Relaxed structures: P63/mmc AuSn(10-11) on Fm-3m KCl(100)

2 cells of AuSn(10-11) on 3 of KCl(100), with [1-210] along [011]; the film is strained by +1.8% and −1.7% in the plane and +0.1% along its normal. The learned potential PET-MAD placed the film on the substrate, for up to three pairs of terminations. DFT then relaxed up to 6 Å on each side of the interface, with the rest of the substrate held and the rest of the film rigid, and the same atoms of each slab alone.

The interface (16 Au, 18 Cl, 18 K and 16 Sn atoms), relaxed in r2SCAN+rVV10:
68
Lattice="4.4126 0 0 0 13.2377 0 0 0 43.2" pbc="T T F"
Cl 4.41 0.002 7.122
K 2.205 2.208 7.148
Cl 4.41 4.414 7.122
K 2.205 6.621 7.148
Cl 4.41 8.827 7.122
K 2.205 11.033 7.148
K 0.007 0.005 10.24
Cl 2.209 2.209 10.24
K 0.007 4.418 10.24
Cl 2.209 6.622 10.24
K 0.007 8.83 10.24
Cl 2.209 11.035 10.24
Cl 0 0 13.364
K 2.206 2.206 13.364
Cl 0 4.413 13.364
K 2.206 6.619 13.364
Cl 0 8.825 13.364
K 2.206 11.031 13.364
K 0 0 16.484
Cl 2.206 2.206 16.484
K 0 4.413 16.484
Cl 2.206 6.619 16.484
K 0 8.825 16.484
Cl 2.206 11.031 16.484
K 2.202 2.191 19.632
K 2.196 6.601 19.606
Cl 4.401 8.797 19.607
K 2.196 11.018 19.57
Cl 4.406 13.225 19.573
Cl 4.406 4.406 19.672
Cl 2.174 11.024 22.63
Cl 2.17 6.605 22.75
K 4.336 8.893 22.719
K 0.012 13.155 22.668
Cl 2.229 2.123 22.751
K 0.01 4.309 22.849
Au 1.89 7.717 25.218
Au 3.894 1.268 25.626
Sn 1.751 10.177 26.159
Sn 4.076 3.707 26.528
Au 3.926 11.838 26.46
Au 1.879 5.356 26.724
Sn 4.092 7.103 26.74
Sn 1.697 0.292 26.852
Au 4.016 9.581 28.077
Au 1.847 2.951 28.191
Sn 4.027 12.008 29.459
Sn 1.825 5.453 29.553
Au 1.821 0.571 29.655
Au 4.032 7.246 29.655
Sn 4.04 2.4 29.831
Sn 1.817 9.068 29.763
Au 4.029 4.888 31.199
Au 1.823 11.507 31.199
Sn 1.824 0.728 32.605
Sn 4.03 7.346 32.605
Au 4.03 2.544 32.77
Au 1.824 9.163 32.77
Sn 1.825 4.344 32.928
Sn 4.031 10.963 32.928
Au 4.027 0.176 34.357
Au 1.82 6.795 34.357
Sn 4.032 2.642 35.695
Au 1.83 4.217 35.741
Sn 1.826 9.261 35.695
Au 4.037 10.836 35.741
Sn 4.03 6.087 36.046
Sn 1.824 12.706 36.046

The strained slab of P63/mmc AuSn(10-11) alone (16 Au and 16 Sn atoms), relaxed in r2SCAN+rVV10:
32
Lattice="4.4126 0 0 0 13.2377 0 0 0 24" pbc="T T F"
Au 4.024 1.208 6.738
Au 1.817 7.827 6.737
Sn 4.023 3.688 7.527
Sn 1.817 10.307 7.527
Au 1.817 5.314 7.896
Au 4.023 11.933 7.895
Sn 1.817 0.415 8.108
Sn 4.023 7.034 8.107
Au 1.816 2.97 9.359
Au 4.022 9.589 9.359
Sn 1.814 5.444 10.77
Sn 4.021 12.062 10.769
Au 1.815 0.653 10.968
Sn 4.022 2.477 11.025
Au 4.021 7.272 10.968
Sn 1.815 9.096 11.025
Au 4.02 4.913 12.468
Au 1.814 11.531 12.468
Sn 1.814 0.752 13.873
Sn 4.021 7.371 13.873
Au 4.021 2.569 14.039
Au 1.815 9.188 14.039
Sn 1.815 4.368 14.197
Sn 4.022 10.987 14.197
Au 4.017 0.201 15.626
Au 1.811 6.819 15.626
Sn 4.022 2.667 16.964
Au 1.821 4.242 17.01
Sn 1.816 9.286 16.964
Au 4.027 10.861 17.01
Sn 4.021 6.112 17.315
Sn 1.815 12.731 17.315

The interface (16 Au, 18 Cl, 18 K and 16 Sn atoms), relaxed in r2SCAN+rVV10:
68
Lattice="4.4126 0 0 0 13.2377 0 0 0 43.2" pbc="T T F"
Cl 4.41 0.002 6.893
K 2.205 2.208 6.919
Cl 4.41 4.414 6.893
K 2.205 6.621 6.919
Cl 4.41 8.827 6.893
K 2.205 11.033 6.919
K 0.007 0.005 10.011
Cl 2.209 2.209 10.011
K 0.007 4.418 10.011
Cl 2.209 6.622 10.011
K 0.007 8.83 10.011
Cl 2.209 11.035 10.011
Cl 0 0 13.135
K 2.206 2.206 13.135
Cl 0 4.413 13.135
K 2.206 6.619 13.135
Cl 0 8.825 13.135
K 2.206 11.031 13.135
K 0 0 16.255
Cl 2.206 2.206 16.255
K 0 4.413 16.255
Cl 2.206 6.619 16.255
K 0 8.825 16.255
Cl 2.206 11.031 16.255
Cl 0.011 8.814 19.321
K 2.217 11.039 19.35
Cl 0.011 0.017 19.388
K 2.219 2.209 19.415
Cl 0.012 4.408 19.41
K 2.218 6.61 19.363
K 0.012 8.811 22.371
Cl 2.218 10.991 22.411
K 0.029 4.442 22.549
Cl 2.232 6.63 22.485
K 0.008 13.167 22.508
Cl 2.226 2.201 22.605
Sn 2.341 3.227 25.76
Sn 2.332 6.619 25.841
Sn 0.188 9.728 25.793
Au 0.127 5.046 25.992
Au 2.403 11.604 26.023
Sn 0.198 13.158 26.108
Au 0.147 2.403 27.31
Au 2.388 8.992 27.349
Sn 0.169 4.793 28.814
Sn 2.375 11.445 28.806
Au 0.167 0.01 28.937
Au 2.376 6.585 28.858
Sn 2.367 1.804 29.106
Sn 0.174 8.405 29.056
Au 2.375 4.274 30.498
Au 0.169 10.893 30.498
Sn 0.169 0.14 31.841
Sn 2.375 6.759 31.841
Au 2.377 1.951 32.059
Au 0.171 8.57 32.059
Sn 0.171 3.734 32.222
Sn 2.377 10.353 32.222
Au 0.165 6.204 33.577
Au 2.371 12.823 33.577
Sn 2.378 2.139 34.891
Sn 0.172 8.757 34.891
Au 0.173 3.893 35.145
Au 2.379 10.512 35.145
Sn 2.378 5.535 35.424
Sn 0.172 12.154 35.424
Au 0.165 1.38 36.306
Au 2.371 7.999 36.306

The strained slab of P63/mmc AuSn(10-11) alone (16 Au and 16 Sn atoms), relaxed in r2SCAN+rVV10:
32
Lattice="4.4126 0 0 0 13.2377 0 0 0 24" pbc="T T F"
Sn 2.434 3.172 6.716
Sn 0.227 9.79 6.717
Au 0.264 5.037 7.059
Sn 2.471 6.586 7.052
Au 2.467 11.655 7.059
Sn 0.262 13.204 7.052
Au 0.213 2.426 8.321
Au 2.418 9.045 8.322
Sn 0.185 4.837 9.842
Sn 2.392 11.456 9.842
Au 0.199 0.034 9.935
Au 2.405 6.653 9.935
Sn 2.412 1.852 10.065
Sn 0.205 8.47 10.065
Au 2.383 4.311 11.52
Au 0.177 10.93 11.52
Sn 0.176 0.177 12.862
Sn 2.383 6.796 12.862
Au 2.385 1.988 13.081
Au 0.179 8.607 13.081
Sn 0.179 3.772 13.244
Sn 2.385 10.39 13.244
Au 0.172 6.241 14.598
Au 2.379 12.86 14.598
Sn 2.386 2.176 15.913
Sn 0.18 8.795 15.913
Au 0.181 3.93 16.167
Au 2.387 10.549 16.167
Sn 2.386 5.573 16.445
Sn 0.179 12.192 16.445
Au 0.173 1.417 17.327
Au 2.379 8.036 17.327
